Relaxed structures from a DFT study of these cases:
- Ti in place of one W atom 1.2 Å below the Si-terminated tetragonal WSi2(112) surface
- Ti in place of one W atom 3.1 Å below the Si-terminated tetragonal WSi2(112) surface
- Ti in place of one W atom 5.1 Å below the Si-terminated tetragonal WSi2(112) surface

They can include metastable forms, forms that only their symmetry keeps from distorting, and reference structures, such as a clean host or a free molecule. Many lattices were held, and may come from another functional. Learned potentials proposed many of the starting structures, and made any amorphous part.

A slab (48 Si, 1 Ti and 19 W atoms), relaxed in rev-vdW-DF2 with the first 20 atoms held:
68
Lattice="9.1245 0 0 -4.5622 9.0855 0 0 0 24" pbc="T T F"
Si 2.281 3.577 5.5
Si 6.843 3.577 5.5
Si -2.281 8.12 5.5
Si 2.281 8.12 5.5
Si 0 2.423 6.17
Si 4.562 2.423 6.17
Si 0 6.966 6.17
Si 4.562 6.966 6.17
W 2.281 1.302 6.821
W 6.843 1.302 6.821
W -2.281 5.844 6.821
W 2.281 5.844 6.821
Si 0 0.18 7.473
Si 4.562 0.18 7.473
Si 0 4.723 7.473
Si 4.562 4.723 7.473
Si 2.281 3.569 8.143
Si 6.843 3.569 8.143
Si -2.281 8.111 8.143
Si 2.281 8.111 8.143
W -0.002 2.438 8.811
W 4.564 2.438 8.81
W 0 6.981 8.811
W 4.56 6.98 8.81
Si 2.28 1.301 9.418
Si 6.842 1.298 9.419
Si -2.282 5.843 9.416
Si 2.281 5.845 9.428
Si 0.002 0.156 10.109
Si 4.562 0.155 10.109
Si 0.004 4.701 10.113
Si 4.561 4.701 10.114
W 2.281 3.568 10.756
W 6.843 3.57 10.762
W -2.283 8.11 10.753
W 2.28 8.111 10.769
Si 0.004 2.444 11.464
Si 4.557 2.442 11.462
Si 0.004 6.985 11.464
Si 4.559 6.985 11.466
Si 2.279 1.303 12.1
Si 6.842 1.283 12.094
Si -2.28 5.84 12.092
Si 2.283 5.83 12.134
W -0.002 0.162 12.725
W 4.559 0.162 12.725
W -0.001 4.707 12.73
W 4.567 4.701 12.732
Si 6.846 3.546 13.333
Si -2.276 8.085 13.33
Si 2.281 3.58 13.366
Si 2.285 8.068 13.38
Si -0.005 2.459 14.247
Si 4.56 2.459 14.242
Si 0.004 6.982 14.271
Si 4.535 6.976 14.265
W 2.28 1.256 14.648
W 6.844 1.258 14.644
W -2.275 5.803 14.64
Ti 2.286 5.783 14.789
Si -0.04 0.187 15.343
Si 4.514 0.203 15.342
Si -0.028 4.709 15.36
Si 4.577 4.715 15.368
Si 2.231 3.44 15.84
Si 6.792 3.478 15.809
Si -2.491 8.014 15.801
Si 2.047 8.058 15.865

A slab (48 Si, 1 Ti and 19 W atoms), relaxed in rev-vdW-DF2 with the first 20 atoms held:
68
Lattice="9.1245 0 0 -4.5622 9.0855 0 0 0 24" pbc="T T F"
Si 2.281 3.577 5.5
Si 6.843 3.577 5.5
Si -2.281 8.12 5.5
Si 2.281 8.12 5.5
Si 0 2.423 6.17
Si 4.562 2.423 6.17
Si 0 6.966 6.17
Si 4.562 6.966 6.17
W 2.281 1.302 6.821
W 6.843 1.302 6.821
W -2.281 5.844 6.821
W 2.281 5.844 6.821
Si 0 0.18 7.473
Si 4.562 0.18 7.473
Si 0 4.723 7.473
Si 4.562 4.723 7.473
Si 2.281 3.569 8.143
Si 6.843 3.569 8.143
Si -2.281 8.111 8.143
Si 2.281 8.111 8.143
W -0.001 2.435 8.805
W 4.562 2.442 8.829
W -0.001 6.981 8.813
W 4.562 6.978 8.815
Si 2.276 1.298 9.417
Si 6.847 1.299 9.417
Si -2.282 5.842 9.416
Si 2.28 5.842 9.416
Si 4.563 0.146 10.115
Si 0 0.159 10.111
Si 0.002 4.691 10.128
Si 4.564 4.705 10.122
W 2.269 3.569 10.768
W 6.855 3.571 10.77
W -2.288 8.11 10.762
W 2.284 8.111 10.759
Si 0.002 2.439 11.452
Si 4.564 2.444 11.475
Si 0 6.972 11.469
Si 4.561 6.981 11.468
Si 2.277 1.284 12.096
Si 6.841 1.287 12.098
Si -2.274 5.833 12.108
Si 2.276 5.836 12.105
W -0.002 0.152 12.723
W 4.561 0.16 12.724
W 4.562 4.696 12.745
Ti 0.001 4.716 12.797
Si 2.315 3.55 13.336
Si 6.834 3.553 13.357
Si -2.287 8.089 13.356
Si 2.284 8.09 13.359
Si -0.032 2.45 14.201
Si 4.546 2.449 14.238
Si -0.007 7.023 14.294
Si 4.552 7.009 14.255
W 2.29 1.25 14.654
W 6.836 1.248 14.657
W -2.281 5.798 14.664
W 2.288 5.808 14.657
Si -0.032 0.188 15.344
Si 4.535 0.183 15.346
Si -0.062 4.779 15.442
Si 4.516 4.751 15.381
Si 1.929 3.461 15.797
Si 6.594 3.456 15.854
Si -2.447 8.026 15.873
Si 2.101 8.014 15.887

A slab (48 Si, 1 Ti and 19 W atoms), relaxed in rev-vdW-DF2 with the first 20 atoms held:
68
Lattice="9.1245 0 0 -4.5622 9.0855 0 0 0 24" pbc="T T F"
Si 2.281 3.577 5.5
Si 6.843 3.577 5.5
Si -2.281 8.12 5.5
Si 2.281 8.12 5.5
Si 0 2.423 6.17
Si 4.562 2.423 6.17
Si 0 6.966 6.17
Si 4.562 6.966 6.17
W 2.281 1.302 6.821
W 6.843 1.302 6.821
W -2.281 5.844 6.821
W 2.281 5.844 6.821
Si 0 0.18 7.473
Si 4.562 0.18 7.473
Si 0 4.723 7.473
Si 4.562 4.723 7.473
Si 2.281 3.569 8.143
Si 6.843 3.569 8.143
Si -2.281 8.111 8.143
Si 2.281 8.111 8.143
W 0.001 2.438 8.81
W 4.56 2.439 8.809
W 0.003 6.976 8.817
W 4.559 6.977 8.817
Si 2.281 1.295 9.42
Si 6.842 1.289 9.425
Si -2.282 5.843 9.43
Si 2.282 5.841 9.41
Si -0.001 0.151 10.114
Si 4.569 0.151 10.115
Si 0.002 4.696 10.116
Si 4.564 4.696 10.115
W 2.282 3.563 10.758
W 6.843 3.567 10.763
W -2.28 8.107 10.759
Ti 2.282 8.106 10.766
Si 0.002 2.439 11.461
Si 4.562 2.44 11.461
Si 0.005 6.984 11.463
Si 4.56 6.984 11.462
Si 2.282 1.286 12.088
Si 6.845 1.289 12.114
Si -2.28 5.834 12.099
Si 2.284 5.843 12.106
W -0.002 0.156 12.729
W 4.568 0.156 12.729
W 0 4.694 12.739
W 4.569 4.692 12.74
Si 2.284 3.546 13.347
Si -2.277 8.079 13.347
Si 6.847 3.543 13.355
Si 2.286 8.094 13.357
Si -0.005 2.46 14.26
Si 4.563 2.46 14.256
Si -0.011 6.99 14.271
Si 4.565 6.993 14.276
W 2.287 1.25 14.645
W 6.849 1.263 14.673
W -2.275 5.796 14.662
W 2.288 5.783 14.669
Si -0.017 0.176 15.36
Si 4.54 0.176 15.358
Si -0.015 4.707 15.366
Si 4.546 4.707 15.367
Si 2.135 8.006 15.843
Si 2.17 3.459 15.873
Si 6.723 3.474 15.886
Si -2.428 8.009 15.878
